Relaxed point defects in AgZn2InS4 (I-4)

Each is one defect in a periodic cell, named by the atoms that it adds and removes. Nearby atoms may have rearranged, and its site needn't be the most stable one. Unless it was free, the lattice is the bulk crystal's, which may come from another functional.

One S vacancy (Ag6In6S23Zn12, charge +2), loosely relaxed in r2SCAN:
47
Lattice="2.8042 -8.4127 -5.5612 2.8042 8.4127 -5.5612 8.4127 -2.8042 5.5612" pbc="T T T"
Zn 5.565 -2.831 -8.423
Zn 5.201 3.112 -7.957
In 8.778 -0.522 -7.872
S 4.284 -4.184 -6.997
S 6.757 -1.406 -6.964
S 4.333 1.291 -6.982
Zn 5.938 -5.268 -5.946
Ag 8.379 -2.806 -5.592
Ag 2.837 2.815 -5.613
Zn 5.605 0.018 -5.501
Zn 11.25 0.031 -5.472
Ag 8.432 2.804 -5.522
Zn 5.612 5.61 -5.516
S 12.587 -4.328 -4.167
S 9.824 -1.266 -4.179
S 4.219 -1.242 -4.153
S 7.027 1.237 -4.176
S 4.236 4.34 -4.162
S 6.932 -4.392 -4.129
Zn 8.42 -5.667 -2.818
In 5.568 -2.779 -2.789
In 11.149 -2.846 -2.805
Zn 2.794 0.035 -2.815
Zn 8.416 -0.015 -2.765
In 5.673 2.798 -2.836
S 9.648 -9.723 -1.41
S 7.15 -7.045 -1.366
S 4.077 -4.189 -1.361
S 9.622 -4.215 -1.428
S 1.61 -1.415 -1.398
S 7.145 -1.446 -1.421
S 4.111 1.426 -1.44
S 9.673 1.44 -1.413
S 7.161 4.196 -1.412
Ag 10.958 5.349 -0.35
Ag 11.214 -5.524 -0.002
Zn 8.429 -2.791 -0.028
Ag 5.659 0.014 -0.021
Zn 8.418 2.808 -0.007
S 9.82 -7.09 1.42
S 7.066 -4.058 1.37
S 4.267 -1.571 1.383
S 9.81 -1.532 1.369
S 7.044 1.545 1.379
In 8.414 -0.016 2.725
In 8.395 -5.554 2.794
Zn 5.684 -2.859 2.767

One S vacancy (Ag6In6S23Zn12, charge +1, atomic moments summing to 0.7 μB), loosely relaxed in r2SCAN:
47
Lattice="2.8042 -8.4127 -5.5612 2.8042 8.4127 -5.5612 8.4127 -2.8042 5.5612" pbc="T T T"
Zn 5.53 -2.828 -8.411
Zn 5.224 3.116 -7.957
In 8.982 -0.769 -7.584
S 4.248 -4.22 -7.001
S 6.623 -1.434 -6.952
S 4.328 1.329 -6.959
Zn 5.928 -5.251 -5.935
Ag 8.329 -2.842 -5.578
Ag 2.815 -2.711 -5.563
Zn 5.575 -0.016 -5.506
Ag 8.442 2.768 -5.516
Zn 5.639 5.618 -5.498
S 12.562 -4.334 -4.184
S 9.839 -1.256 -4.188
S 6.999 1.232 -4.185
S 4.221 4.35 -4.168
S 6.92 -4.396 -4.111
S 4.188 -1.23 -4.104
In 5.654 2.801 -2.855
Zn 8.471 -5.634 -2.806
In 5.567 -2.776 -2.773
In 11.183 -2.792 -2.819
Zn 2.763 0.044 -2.772
Zn 8.427 -0.005 -2.798
S 9.647 -9.737 -1.42
S 7.213 -6.933 -1.389
S 4.088 -4.199 -1.353
S 9.681 -4.166 -1.438
S 1.593 -1.431 -1.387
S 7.168 -1.434 -1.44
S 4.102 1.444 -1.434
S 9.68 1.445 -1.438
S 7.155 4.179 -1.444
Ag 10.949 5.349 -0.346
Zn 8.419 -8.324 0.032
Zn 8.434 -2.796 -0.043
Ag 5.659 0.023 -0.035
Ag 11.224 0.027 -0.041
Zn 8.411 2.811 -0.044
S 4.285 -1.557 1.315
S 9.837 -7.111 1.411
S 7.082 -4.062 1.367
S 9.802 -1.535 1.372
S 7.056 1.557 1.355
Zn 5.652 -2.842 2.703
In 8.379 -0.031 2.711
In 8.413 -5.564 2.77

One Ag vacancy (Ag5In6S24Zn12, charge -1), relaxed in r2SCAN:
47
Lattice="2.8042 -8.4127 -5.5612 2.8042 8.4127 -5.5612 8.4127 -2.8042 5.5612" pbc="T T T"
Zn 5.556 -2.768 -8.392
S 4.363 -4.243 -6.983
S 6.862 -1.38 -6.973
S 4.351 1.376 -6.975
Ag 2.807 -2.827 -5.561
Ag 8.426 -2.807 -5.567
Zn 5.613 0.004 -5.57
Ag 2.81 2.809 -5.553
Zn 5.567 -5.654 -5.533
S 4.141 -6.952 -4.257
S 12.694 -4.258 -4.253
S 6.98 -4.363 -4.163
S 4.232 -1.26 -4.156
S 9.848 -1.262 -4.154
S 6.985 1.264 -4.151
S 4.242 4.361 -4.16
In 5.555 -8.386 -2.842
Zn 2.837 -5.647 -2.842
Zn 8.409 -5.622 -2.777
In 5.602 -2.816 -2.783
In 11.27 -2.839 -2.837
Zn 8.429 0.009 -2.781
In 5.603 2.816 -2.771
Zn 2.769 -0.046 -2.743
S 7.145 -7.064 -1.419
S 4.045 -4.186 -1.417
S 9.681 -4.172 -1.42
S 7.153 -1.429 -1.414
S 4.061 1.425 -1.405
S 9.67 1.443 -1.399
S 7.174 4.165 -1.402
S 9.76 -9.873 -1.303
S 1.469 -1.344 -1.321
Zn 8.445 -8.459 -0.039
Ag 5.621 -5.6 -0.001
Zn 2.774 -2.76 -0.042
Zn 8.417 -2.805 0.001
Ag 5.604 -0.001 0.023
Zn 8.464 2.837 0.056
S 9.768 -7.151 1.413
S 7.04 -4.057 1.413
S 4.18 -1.561 1.421
S 9.794 -1.549 1.412
S 7.06 1.537 1.421
In 8.448 -5.567 2.829
Zn 5.65 -2.753 2.836
In 8.378 -0.052 2.837

One Zn vacancy (Ag6In6S24Zn11, charge -2), loosely relaxed in r2SCAN:
47
Lattice="2.8042 -8.4127 -5.5612 2.8042 8.4127 -5.5612 8.4127 -2.8042 5.5612" pbc="T T T"
Zn 5.608 -2.79 -8.355
S 4.365 -4.229 -6.969
S 6.876 -1.38 -6.978
S 4.396 1.366 -7
Ag 8.42 -2.793 -5.559
Zn 5.544 0.001 -5.599
Ag 2.865 2.752 -5.621
Ag 2.844 -8.357 -5.502
Zn 5.598 -5.66 -5.529
S 6.995 -4.334 -4.157
S 12.576 -4.342 -4.159
S 9.847 -1.274 -4.153
S 6.996 1.239 -4.176
S 4.238 4.365 -4.179
S 4.225 -6.809 -4.144
S 4.246 -1.279 -4.14
In 5.538 -8.351 -2.851
Zn 8.392 -5.602 -2.775
Zn 2.8 -0.036 -2.773
Zn 8.432 0.003 -2.791
In 5.614 2.8 -2.834
In 5.555 -2.864 -2.71
In 11.26 -2.76 -2.71
S 9.641 -9.777 -1.386
S 7.128 -7.039 -1.423
S 4.01 -4.201 -1.439
S 9.667 -4.185 -1.398
S 1.518 -1.428 -1.397
S 7.169 -1.428 -1.418
S 4.082 1.435 -1.429
S 9.674 1.44 -1.4
S 7.148 4.171 -1.425
Zn 2.878 -2.817 -0.05
Zn 8.413 -8.326 0.039
Ag 5.571 -5.543 -0.04
Zn 8.412 -2.804 0.004
Ag 5.607 -0.015 0.004
Zn 8.416 2.807 -0.005
Ag 11.17 -5.655 0.07
S 9.79 -7.2 1.443
S 7.043 -4.06 1.419
S 4.173 -1.535 1.428
S 9.795 -1.536 1.417
S 7.043 1.54 1.412
In 8.467 -5.663 2.721
Zn 5.612 -2.79 2.773
In 8.409 -0.007 2.817

One In vacancy (Ag6In5S24Zn12, charge -3), relaxed in r2SCAN:
47
Lattice="2.8042 -8.4127 -5.5612 2.8042 8.4127 -5.5612 8.4127 -2.8042 5.5612" pbc="T T T"
Ag 5.613 -0.007 -11.109
Zn 5.71 -2.864 -8.42
In 8.414 -0.037 -8.337
Zn 5.61 2.805 -8.289
S 4.341 -4.214 -6.966
S 6.854 -1.367 -6.954
S 4.339 1.365 -6.942
Ag 8.491 -2.884 -5.669
Zn 5.649 -5.704 -5.645
Zn 11.213 -0.006 -5.565
Zn 5.707 0.048 -5.476
Ag 8.328 2.724 -5.459
Ag 2.888 2.906 -5.453
Zn 5.503 5.584 -5.471
S 6.96 -4.343 -4.171
S 4.211 -1.265 -4.159
S 9.837 -1.273 -4.167
S 4.228 -6.859 -4.124
S 12.599 -4.367 -4.14
S 6.907 1.295 -4.062
S 4.328 4.313 -4.061
Zn 8.333 0.062 -2.865
Zn 8.413 -5.606 -2.832
In 5.583 -2.8 -2.781
In 11.241 -2.795 -2.8
In 11.168 2.797 -2.755
Zn 2.855 0.072 -2.701
Zn 8.342 5.543 -2.703
S 4.081 1.506 -1.496
S 7.122 4.101 -1.509
S 9.691 -9.761 -1.419
S 7.157 -7.02 -1.415
S 4.055 -4.156 -1.376
S 9.668 -4.173 -1.425
S 1.533 -1.437 -1.431
S 7.149 -1.444 -1.408
S 9.673 1.385 -1.396
Ag 5.527 0.092 -0.093
Zn 8.38 2.905 -0.104
Ag 11.21 -5.607 0.009
Zn 8.408 -2.799 0.001
S 9.779 -7.158 1.426
S 7.039 -4.065 1.39
S 4.216 -1.522 1.397
S 9.788 -1.542 1.391
S 7.055 1.558 1.37
In 8.434 0.032 2.753

One In vacancy (Ag6In5S24Zn12, charge -2, atomic moments summing to 0.7 μB), relaxed in r2SCAN:
47
Lattice="2.8042 -8.4127 -5.5612 2.8042 8.4127 -5.5612 8.4127 -2.8042 5.5612" pbc="T T T"
Zn 5.685 -2.86 -8.39
In 8.406 -0.025 -8.335
Zn 5.614 2.802 -8.29
S 4.344 -4.221 -6.962
S 6.867 -1.387 -6.943
S 4.353 1.353 -6.935
Ag 8.506 -2.904 -5.681
Zn 5.651 -5.708 -5.64
Zn 11.211 -0.005 -5.557
Zn 5.712 0.039 -5.462
Ag 8.335 2.724 -5.486
Ag 2.84 2.888 -5.517
Zn 5.543 5.579 -5.466
S 6.971 -4.351 -4.181
S 4.216 -1.263 -4.16
S 9.83 -1.288 -4.168
S 4.228 -6.859 -4.132
S 12.61 -4.357 -4.136
S 6.945 1.294 -4.068
S 4.251 4.31 -4.123
Zn 8.408 -5.601 -2.816
In 5.592 -2.804 -2.792
In 11.238 -2.802 -2.784
Zn 8.349 0.043 -2.837
In 11.188 2.814 -2.76
Zn 2.861 0.066 -2.703
Zn 8.359 5.556 -2.699
S 4.096 1.526 -1.521
S 7.119 4.088 -1.538
S 9.688 -9.757 -1.414
S 7.152 -7.023 -1.406
S 4.063 -4.159 -1.375
S 9.666 -4.173 -1.413
S 1.55 -1.438 -1.408
S 7.143 -1.433 -1.403
S 9.657 1.424 -1.38
Ag 5.519 0.103 -0.105
Zn 8.36 2.927 -0.063
Ag 11.208 -5.613 0.009
Zn 8.4 -2.8 0.007
Ag 0 0.003 -0.001
S 9.779 -7.162 1.434
S 7.03 -4.064 1.398
S 4.218 -1.515 1.397
S 9.794 -1.544 1.393
S 7.041 1.562 1.372
In 8.428 0.031 2.753

One interstitial S atom (Ag6In6S25Zn12, charge -2), loosely relaxed in r2SCAN:
49
Lattice="2.8042 -8.4127 -5.5612 2.8042 8.4127 -5.5612 8.4127 -2.8042 5.5612" pbc="T T T"
Zn 5.587 2.64 -8.314
In 8.476 -0.117 -8.215
Zn 5.823 -3.047 -8.047
S 4.317 1.232 -6.951
S 6.924 -1.45 -6.821
S 4.538 -4.444 -6.637
Ag 8.477 2.644 -5.588
Zn 5.601 5.509 -5.564
Ag 2.809 -2.987 -5.531
Zn 5.573 -0.069 -5.516
Zn 11.37 -0.546 -5.431
Zn 5.737 -5.835 -5.342
Ag 8.479 -2.866 -5.348
S 12.06 -2.793 -5.045
S 4.204 4.268 -4.187
S 4.197 -1.331 -4.134
S 6.919 1.244 -4.13
S 4.281 -7.058 -4.044
S 7.01 -4.433 -3.995
S 9.608 -1.178 -3.867
S 12.277 -5.454 -3.531
In 11.161 -2.975 -2.831
Zn 2.743 0.035 -2.848
In 11.185 2.651 -2.826
In 5.586 2.801 -2.78
Zn 8.416 -5.772 -2.668
In 5.554 -2.877 -2.743
Zn 8.234 0.062 -2.61
S 9.917 -9.463 -1.87
S 1.599 -1.576 -1.522
S 4.048 1.369 -1.454
S 7.082 4.292 -1.532
S 4.051 -4.317 -1.371
S 7.252 -7.269 -1.264
S 9.654 -4.282 -1.3
S 7.05 -1.512 -1.316
S 9.548 1.543 -1.344
Ag 0.306 0.218 -0.475
Ag 11.198 0.024 -0.177
Zn 8.42 -2.834 0.037
Ag 5.435 -0.127 0.009
Zn 8.349 3.108 0.013
S 6.721 1.636 1.124
S 9.807 -1.477 1.329
S 9.779 -7.342 1.43
S 7.044 -4.149 1.394
S 4.121 -1.654 1.424
In 8.608 0.535 2.486
Zn 5.769 -2.71 2.76

One interstitial S atom (Ag6In6S25Zn12, charge -1, atomic moments summing to 0.7 μB), loosely relaxed in r2SCAN:
49
Lattice="2.8042 -8.4127 -5.5612 2.8042 8.4127 -5.5612 8.4127 -2.8042 5.5612" pbc="T T T"
Zn 5.584 2.74 -8.301
In 8.47 -0.091 -8.234
Zn 5.857 -3.071 -8.072
S 4.328 1.247 -7.012
S 6.939 -1.453 -6.861
S 4.504 -4.461 -6.645
Zn 5.574 -0.082 -5.577
Zn 11.238 -0.097 -5.525
Ag 8.425 2.79 -5.503
Zn 5.598 5.557 -5.535
Zn 5.774 -5.817 -5.369
Ag 8.52 -2.873 -5.445
S 12.218 -3.451 -5.098
S 4.188 -1.291 -4.161
S 6.958 1.193 -4.2
S 4.182 4.251 -4.228
S 7.031 -4.374 -4.062
S 9.797 -1.214 -4.075
S 4.305 -6.954 -4.003
S 12.242 -5.45 -3.35
In 11.232 -2.966 -2.894
In 5.552 2.72 -2.874
In 5.559 -2.84 -2.785
Zn 2.745 0.028 -2.833
Zn 8.363 0.005 -2.763
In 11.174 2.744 -2.75
Zn 8.429 -5.657 -2.705
Zn 8.454 5.615 -2.7
S 9.743 -9.57 -1.578
S 1.6 -1.509 -1.466
S 7.012 4.141 -1.543
S 4.051 -4.233 -1.376
S 7.134 -1.489 -1.422
S 4.066 1.346 -1.441
S 9.577 1.451 -1.366
S 7.161 -7.076 -1.319
S 9.655 -4.198 -1.332
Ag 0.359 0.284 -0.29
Ag 5.501 -0.184 -0.057
Ag 11.172 -0.091 -0.127
Ag 11.22 -5.721 -0.013
Zn 8.406 -2.799 0.035
Zn 8.285 2.872 -0.003
S 6.747 1.513 1.235
S 7.04 -4.075 1.449
S 9.733 -1.471 1.425
S 9.783 -7.207 1.455
S 4.15 -1.628 1.451
In 8.489 0.374 2.681

One interstitial Ag atom (Ag7In6S24Zn12, charge +1), loosely relaxed in r2SCAN:
49
Lattice="2.8042 -8.4127 -5.5612 2.8042 8.4127 -5.5612 8.4127 -2.8042 5.5612" pbc="T T T"
Ag 5.621 -0.019 -11.065
Zn 5.632 -2.81 -8.312
Zn 5.598 2.773 -8.319
In 8.324 -0.006 -8.224
S 4.427 -4.223 -6.875
S 6.838 -1.412 -6.87
S 4.361 1.347 -6.947
Ag 2.839 2.79 -5.565
Zn 5.623 -5.615 -5.45
Ag 2.83 -2.83 -5.535
Ag 8.438 -2.817 -5.526
Zn 5.592 -0.005 -5.517
Ag 8.417 2.794 -5.534
S 9.899 -1.288 -4.177
S 4.214 4.369 -4.188
S 4.239 -6.893 -4.117
S 7.057 -4.404 -4.129
S 12.625 -4.365 -4.122
S 4.243 -1.289 -4.127
S 6.998 1.248 -4.136
S 10.044 -6.733 -3.964
In 5.606 -2.899 -2.822
In 11.226 -2.83 -2.754
Zn 2.766 -0.041 -2.82
Zn 8.499 -0.007 -2.836
In 11.229 2.78 -2.779
In 5.63 2.878 -2.839
Zn 8.438 5.53 -2.697
Zn 8.429 -5.56 -2.65
S 7.314 -1.594 -1.523
S 3.939 1.558 -1.517
S 9.705 -9.809 -1.374
S 7.165 -7.063 -1.354
S 4.07 -4.21 -1.395
S 1.534 -1.42 -1.409
S 9.697 1.396 -1.41
S 9.705 -4.165 -1.307
S 7.158 4.133 -1.348
Ag 5.616 -0.03 -1.191
Zn 2.769 -2.834 -0.078
Zn 8.47 -8.424 0.03
Zn 8.506 2.8 -0.031
Zn 8.438 -2.833 0.107
S 9.824 -7.161 1.432
S 7.026 -4.082 1.435
S 9.807 -1.524 1.409
Ag 5.636 -0.015 1.478
S 4.025 -1.703 1.567
In 8.545 -0.026 2.907

One interstitial Zn atom (Ag6In6S24Zn13, charge +2), loosely relaxed in r2SCAN:
49
Lattice="2.8042 -8.4127 -5.5612 2.8042 8.4127 -5.5612 8.4127 -2.8042 5.5612" pbc="T T T"
Zn 5.63 -2.827 -8.399
In 8.138 -0.004 -8.365
S 4.385 1.367 -6.996
S 4.438 -4.198 -6.927
S 6.812 -1.437 -6.934
Zn 5.68 -5.614 -5.56
Ag 8.43 -2.807 -5.579
Zn 5.59 -0.003 -5.56
Ag 2.883 2.814 -5.572
Ag 2.849 -2.828 -5.544
Zn 11.216 -0.016 -5.47
Ag 8.378 2.814 -5.53
Ag 2.81 8.33 -5.506
S 4.18 -6.826 -4.242
S 7.025 -4.352 -4.165
S 12.562 -4.396 -4.171
S 4.258 -1.283 -4.167
S 9.845 -1.303 -4.171
S 7.019 1.219 -4.188
S 4.293 4.369 -4.188
Zn 8.424 -8.426 -3.018
Zn 2.797 -5.593 -2.791
Zn 8.464 -5.444 -2.764
In 5.634 -2.806 -2.805
In 11.239 -2.806 -2.777
Zn 2.857 -0.054 -2.792
Zn 8.431 -0.027 -2.806
In 5.619 2.761 -2.844
In 11.222 2.775 -2.793
Zn 8.409 5.406 -2.802
S 9.674 -9.757 -1.508
S 7.156 -7.114 -1.516
S 4.104 -4.197 -1.437
S 9.729 -4.172 -1.356
S 7.189 -1.452 -1.422
S 1.534 -1.42 -1.43
S 4.07 1.426 -1.43
S 9.695 1.38 -1.421
S 7.122 4.127 -1.401
Zn 2.78 -2.855 -0.128
Ag 5.627 -0.012 -0.145
Zn 8.476 2.799 -0.102
Zn 8.435 -2.794 -0.007
S 9.808 -7.149 1.383
S 7.066 -4.1 1.355
S 9.89 -1.592 1.359
S 4.148 -1.532 1.464
S 7.106 1.497 1.485
In 8.702 -0.031 2.792

One interstitial In atom (Ag6In7S24Zn12, charge +3), relaxed in r2SCAN:
49
Lattice="2.8042 -8.4127 -5.5612 2.8042 8.4127 -5.5612 8.4127 -2.8042 5.5612" pbc="T T T"
Zn 5.515 -2.632 -8.302
S 4.373 -4.137 -6.972
S 6.815 -1.256 -6.968
S 4.278 1.519 -6.947
Ag 8.384 -2.707 -5.607
Ag 2.8 -8.261 -5.544
Zn 5.58 -5.498 -5.513
Ag 2.837 -2.952 -5.46
Zn 5.732 0.065 -5.443
S 7.009 -4.256 -4.185
S 12.587 -4.221 -4.192
S 9.762 -1.112 -4.221
S 4.198 -6.751 -4.137
S 7.034 1.431 -4.139
S 4.22 4.475 -4.146
S 4.364 -1.193 -3.981
In 11.063 -2.743 -2.99
Zn 8.302 -5.662 -2.888
In 5.568 -8.301 -2.771
Zn 2.87 -5.409 -2.828
Zn 8.352 0.063 -2.806
In 5.708 -2.853 -2.664
In 5.639 2.878 -2.705
Zn 2.908 0.092 -2.628
S 9.557 -4.139 -1.51
S 9.654 -9.691 -1.391
S 7.108 -6.939 -1.403
S 1.525 -1.272 -1.386
S 7.123 -1.286 -1.377
S 9.679 1.556 -1.406
S 7.167 4.299 -1.414
S 4.049 -4.1 -1.344
S 4.073 1.575 -1.336
Ag 11.23 -3.047 -0.073
Zn 8.326 -2.713 -0.064
Zn 8.374 -8.305 -0.043
Ag 5.678 -5.462 0.019
Zn 2.828 -2.636 -0.049
Ag 5.533 0.057 0.049
In 11.207 0.202 0.008
Zn 8.355 2.945 0.03
S 9.714 -7.096 1.448
S 7.051 -3.905 1.423
S 4.118 -1.458 1.438
S 9.809 -1.35 1.425
S 7.017 1.615 1.355
In 8.464 -5.418 2.732
Zn 5.59 -2.667 2.773
In 8.307 0.197 2.882

One interstitial In atom (Ag6In7S24Zn12, charge +1), relaxed in r2SCAN:
49
Lattice="2.8042 -8.4127 -5.5612 2.8042 8.4127 -5.5612 8.4127 -2.8042 5.5612" pbc="T T T"
Zn 5.623 -2.708 -8.193
S 4.439 1.337 -7.094
S 6.926 -1.314 -6.925
S 4.335 -4.124 -6.847
Ag 8.326 2.744 -5.585
Zn 5.569 -5.549 -5.509
Ag 8.401 -2.76 -5.489
Zn 5.655 0.003 -5.536
Ag 2.825 1.184 -5.417
S 12.624 -4.351 -4.184
S 9.871 -1.198 -4.19
S 4.189 -6.807 -4.137
S 6.965 -4.293 -4.146
S 4.252 -1.226 -4.097
S 6.953 1.271 -4.117
S 4.356 4.461 -4.046
In 11.194 -2.815 -2.888
In 5.606 -8.343 -2.801
Zn 8.336 -5.563 -2.777
Zn 2.816 -5.435 -2.831
Zn 8.419 -0.014 -2.819
In 5.634 -2.777 -2.748
In 5.637 2.798 -2.696
Zn 2.878 -0.118 -2.563
S 9.587 1.625 -1.588
S 9.713 -9.681 -1.461
S 7.133 -6.993 -1.401
S 4.071 -4.134 -1.39
S 9.659 -4.149 -1.448
S 7.177 -1.38 -1.393
S 4.023 1.494 -1.357
S 7.115 4.325 -1.432
S 1.507 -1.461 -1.272
Zn 8.434 -8.36 -0.052
Zn 8.29 -2.896 -0.051
Ag 11.17 -11.121 -0.007
Zn 2.877 -2.763 0.032
Ag 5.642 0.065 -0.032
Zn 8.28 2.952 -0.034
Ag 11.183 -5.484 0.051
In 10.389 0.914 0.76
S 9.764 -7.076 1.375
S 6.887 -4.084 1.352
S 4.202 -1.443 1.388
S 6.93 1.677 1.379
S 9.539 -1.996 1.725
In 8.448 -5.449 2.686
Zn 5.625 -2.693 2.75
In 8.441 0.181 2.735

One interstitial In atom (Ag6In7S24Zn12, charge +2, atomic moments summing to 0.7 μB), loosely relaxed in r2SCAN:
49
Lattice="2.8042 -8.4127 -5.5612 2.8042 8.4127 -5.5612 8.4127 -2.8042 5.5612" pbc="T T T"
Zn 5.544 -2.669 -8.315
S 4.487 1.441 -7.156
S 6.856 -1.299 -6.972
S 4.338 -4.1 -6.946
Zn 5.61 -5.482 -5.572
Ag 8.426 -2.711 -5.6
Ag 2.836 -2.751 -5.472
Zn 5.726 0.089 -5.533
In 2.812 2.864 -5.547
S 4.247 -6.755 -4.212
S 12.608 -4.272 -4.209
S 7 -4.236 -4.187
S 9.772 -1.13 -4.173
S 4.204 4.443 -4.155
S 7.021 1.38 -4.133
S 4.335 -1.145 -4.022
In 11.151 -2.741 -2.98
Zn 8.306 -5.613 -2.867
Zn 2.916 -5.396 -2.909
In 5.564 -8.309 -2.794
Zn 8.382 0.073 -2.759
In 5.684 -2.796 -2.697
In 5.629 2.881 -2.747
Zn 2.842 0.087 -2.62
S 9.582 -4.112 -1.484
S 7.098 -6.935 -1.409
S 4.048 -4.08 -1.38
S 1.519 -1.332 -1.36
S 7.139 -1.303 -1.363
S 9.697 1.537 -1.381
S 4.084 1.557 -1.362
S 7.163 4.264 -1.409
S 9.585 -9.691 -1.326
Ag 11.193 -2.766 -0.066
Ag 11.205 -11.079 -0.002
Zn 8.34 -8.28 0.011
Ag 5.61 -5.49 0.007
Zn 2.815 -2.683 -0.008
Zn 8.321 -2.719 0.007
Ag 5.564 0.076 0.045
Zn 8.376 2.908 0.022
S 9.746 -7.039 1.407
S 6.997 -3.957 1.422
S 4.148 -1.458 1.427
S 7.014 1.632 1.39
S 9.633 -1.43 1.631
In 8.425 -5.449 2.756
Zn 5.582 -2.68 2.793
In 8.253 0.203 2.958

S in place of one Ag atom (Ag5In6S25Zn12, charge +1), loosely relaxed in r2SCAN:
48
Lattice="2.8042 -8.4127 -5.5612 2.8042 8.4127 -5.5612 8.4127 -2.8042 5.5612" pbc="T T T"
Zn 5.666 -2.828 -8.397
In 8.395 -0.052 -8.391
Zn 5.513 2.893 -8.293
S 4.377 -4.193 -6.988
S 6.85 -1.366 -7.013
S 4.346 1.356 -6.99
Zn 5.677 -5.597 -5.703
Ag 8.351 -2.818 -5.575
Zn 5.616 0.006 -5.573
Zn 11.104 0.128 -5.483
Ag 2.823 2.794 -5.549
S 13.58 -2.239 -5.176
S 4.139 -6.773 -4.249
S 12.53 -4.452 -4.158
S 6.968 -4.42 -4.183
S 4.265 -1.291 -4.196
S 9.811 -1.283 -4.193
S 7.013 1.241 -4.178
S 4.277 4.332 -4.188
Zn 8.432 -5.636 -2.812
In 5.616 -2.833 -2.811
In 11.204 -2.806 -2.807
Zn 2.839 -0.105 -2.772
Zn 8.408 -0.03 -2.791
In 5.63 2.776 -2.818
Zn 8.392 5.495 -2.779
In 11.255 2.855 -2.668
S 7.092 -7.03 -1.467
S 4.107 -4.217 -1.402
S 9.651 -4.196 -1.436
S 7.159 -1.467 -1.425
S 4.094 1.388 -1.445
S 9.675 1.391 -1.415
S 7.133 4.155 -1.379
S 9.738 -9.677 -1.265
S 1.589 -1.407 -1.333
Ag 11.203 -5.592 -0.014
Zn 2.851 -2.816 -0.035
Zn 8.424 -2.816 -0.017
Ag 5.613 -0.044 -0.04
Zn 8.378 2.716 -0.043
Ag 5.665 -5.581 0.074
S 9.754 -7.081 1.417
S 4.238 -1.568 1.434
S 9.849 -1.608 1.392
S 7.039 1.458 1.408
S 7.084 -4.048 1.453
In 8.567 0.011 2.695

S in place of one Ag atom (Ag5In6S25Zn12, charge +2, atomic moments summing to 0.7 μB), loosely relaxed in r2SCAN:
48
Lattice="2.8042 -8.4127 -5.5612 2.8042 8.4127 -5.5612 8.4127 -2.8042 5.5612" pbc="T T T"
Zn 5.642 -2.771 -8.456
In 8.44 -0.093 -8.318
Zn 5.438 2.917 -8.218
S 4.42 -4.112 -6.983
S 6.827 -1.355 -7.022
S 4.311 1.334 -6.989
Zn 5.738 -5.491 -5.712
Ag 8.317 -2.791 -5.583
Zn 5.602 0.009 -5.567
Zn 5.623 5.552 -5.586
Ag 2.807 -2.802 -5.547
Ag 8.49 2.755 -5.524
S 2.882 -7.825 -5.44
Zn 11.13 0.11 -5.365
S 4.178 -6.669 -4.223
S 12.524 -4.41 -4.209
S 4.252 -1.278 -4.177
S 9.799 -1.306 -4.179
S 6.99 1.247 -4.181
S 4.237 4.311 -4.201
S 6.996 -4.399 -4.13
Zn 8.115 5.235 -3.031
Zn 8.455 -5.619 -2.76
In 11.183 -2.856 -2.805
In 5.59 -2.825 -2.797
Zn 2.801 -0.088 -2.792
Zn 8.378 -0.033 -2.803
In 5.54 2.721 -2.82
In 11.15 2.833 -2.673
S 7.179 -7.103 -1.443
S 4.105 -4.242 -1.383
S 9.663 -4.198 -1.383
S 1.582 -1.486 -1.392
S 7.143 -1.461 -1.429
S 4.034 1.362 -1.404
S 9.627 1.375 -1.406
S 7.049 4.117 -1.388
S 10.01 -9.576 -1.052
Zn 8.412 -2.785 -0.03
Ag 5.664 -0.005 -0.041
Ag 11.196 -0.036 -0.009
Zn 8.365 2.733 -0.039
S 7.06 -4.052 1.414
S 9.807 -1.594 1.411
S 4.213 -1.549 1.364
S 7.034 1.486 1.429
S 9.756 -7.046 1.467
In 8.619 0.101 2.703

S in place of one Zn atom (Ag6In6S25Zn11, charge +2), loosely relaxed in r2SCAN:
48
Lattice="2.8042 -8.4127 -5.5612 2.8042 8.4127 -5.5612 8.4127 -2.8042 5.5612" pbc="T T T"
Zn 5.582 -2.845 -8.311
In 8.494 -0.13 -8.261
S 5.674 2.63 -8.293
S 4.301 -4.246 -6.959
S 4.503 1.419 -6.982
S 6.863 -1.419 -6.938
Zn 5.621 -5.55 -5.602
Ag 2.839 2.77 -5.573
Ag 8.433 -2.817 -5.491
Zn 5.476 5.632 -5.476
Zn 5.782 -0.062 -5.43
S 12.641 -4.348 -4.161
S 4.231 -1.229 -4.166
S 9.85 -1.183 -4.176
S 4.223 -6.985 -4.122
S 6.956 -4.374 -4.142
S 7.027 1.312 -4.098
S 4.203 4.3 -4.115
In 11.143 -2.837 -2.933
Zn 8.429 -5.629 -2.804
In 5.602 -2.8 -2.827
Zn 2.791 0.013 -2.784
In 11.135 2.834 -2.798
Zn 8.4 5.596 -2.763
Zn 8.408 0 -2.735
In 5.596 2.799 -2.698
S 9.657 -4.127 -1.452
S 9.659 -9.779 -1.403
S 7.113 -7.009 -1.436
S 3.991 -4.286 -1.361
S 1.545 -1.448 -1.428
S 7.101 -1.439 -1.407
S 4.02 1.405 -1.362
S 9.691 1.413 -1.379
S 7.155 4.19 -1.369
Ag 11.242 -5.495 -0.084
Zn 8.417 -8.344 -0.043
Ag 5.633 -5.567 0.022
Zn 8.398 -2.785 -0.02
Ag 5.615 0.018 0.025
Zn 8.424 2.802 0.001
S 9.701 -6.93 1.236
S 7.009 -4.015 1.385
S 4.195 -1.586 1.37
S 9.811 -1.552 1.366
S 7.046 1.551 1.39
In 8.398 -0.019 2.745
Ag 8.43 -2.811 5.49
